Relaxed crystal structures

Sr2CaMoO6 (P21/c), relaxed in PBE:
{"group": "P2_1/c", "cell": {"a": 5.782, "b": 5.926, "c": 10.046, "beta": 124.92}, "sites": [["Sr", "4e", 0.2587, 0.0455, 0.7482], ["Ca", "2a", 0, 0, 0], ["Mo", "2d", 0.5, 0, 0.5], ["O", "4e", 0.1888, 0.0293, 0.2738], ["O", "4e", 0.2717, 0.6862, 0.0408], ["O", "4e", 0.3676, 0.2324, 0.0497]]}

CaYAlO4 (I4mm), relaxed in PBE:
{"group": "I4mm", "cell": {"a": 3.676, "c": 11.86}, "sites": [["Al", "2a", 0, 0, 0], ["Ca", "2a", 0, 0, 0.361], ["Y", "2a", 0, 0, 0.6465], ["O", "2a", 0, 0, 0.1729], ["O", "2a", 0, 0, 0.8346], ["O", "4b", 0, 0.5, 0.011]]}

CaSc2O4 (Cmcm), relaxed in PBE:
{"group": "Cmcm", "cell": {"a": 3.132, "b": 10.343, "c": 10.441}, "sites": [["Ca", "4c", 0, 0.3887, 0.25], ["Sc", "8f", 0, 0.1339, 0.0725], ["O", "4b", 0, 0.5, 0], ["O", "4c", 0, 0.0495, 0.25], ["O", "8f", 0, 0.2348, 0.6099]]}

CaLu2O4 (Cmcm), relaxed in PBE:
{"group": "Cmcm", "cell": {"a": 3.26, "b": 10.829, "c": 10.847}, "sites": [["Ca", "4c", 0, 0.3884, 0.25], ["Lu", "8f", 0, 0.1327, 0.074], ["O", "4b", 0, 0.5, 0], ["O", "4c", 0, 0.0375, 0.25], ["O", "8f", 0, 0.2335, 0.6125]]}

CaY2O4 (Fd-3m), relaxed in PBE:
{"group": "Fd-3m", "origin": 2, "cell": {"a": 9.648}, "sites": [["Ca", "8a", 0.125, 0.125, 0.125], ["Y", "16d", 0.5, 0.5, 0.5], ["O", "32e", 0.263, 0.263, 0.263]]}

CaEuO2 (R-3m), relaxed in PBE:
{"group": "R-3m", "cell": {"a": 3.497, "c": 17.265}, "sites": [["Ca", "3a", 0, 0, 0], ["Eu", "3b", 0, 0, 0.5], ["O", "6c", 0, 0, 0.2535]]}

SrCaO2 (R-3m), no spin, relaxed in PBE:
{"group": "R-3m", "cell": {"a": 3.544, "c": 17.404}, "sites": [["Ca", "3a", 0, 0, 0], ["Sr", "3b", 0, 0, 0.5], ["O", "6c", 0, 0, 0.2546]]}

YbO (Fm-3m), no spin, relaxed in PBE:
{"group": "Fm-3m", "cell": {"a": 4.818}, "sites": [["Yb", "4a", 0, 0, 0], ["O", "4b", 0.5, 0.5, 0.5]]}

CaSc2O4 (Fd-3m), relaxed in PBE:
{"group": "Fd-3m", "origin": 2, "cell": {"a": 9.121}, "sites": [["Ca", "8a", 0.125, 0.125, 0.125], ["Sc", "16d", 0.5, 0.5, 0.5], ["O", "32e", 0.2661, 0.2661, 0.2661]]}

CaYScO4 (Imma), relaxed in PBE:
{"group": "Imma", "cell": {"a": 6.527, "b": 6.757, "c": 9.377}, "sites": [["Y", "4a", 0, 0, 0], ["Sc", "4d", 0.25, 0.25, 0.75], ["Ca", "4e", 0, 0.25, 0.3766], ["O", "8h", 0, 0.9632, 0.2419], ["O", "8i", 0.2286, 0.25, 0.9786]]}

Ca2ScAlO5 (Ima2), relaxed in PBE:
{"group": "Ima2", "cell": {"a": 14.444, "b": 5.793, "c": 5.578}, "sites": [["Ca", "8c", 0.1121, 0.027, 0.49], ["Sc", "4a", 0, 0, 0.0015], ["Al", "4b", 0.25, 0.9279, 0.9656], ["O", "8c", 0.9802, 0.2529, 0.2508], ["O", "8c", 0.1482, 0.0829, 0.0287], ["O", "4b", 0.25, 0.8389, 0.6459]]}
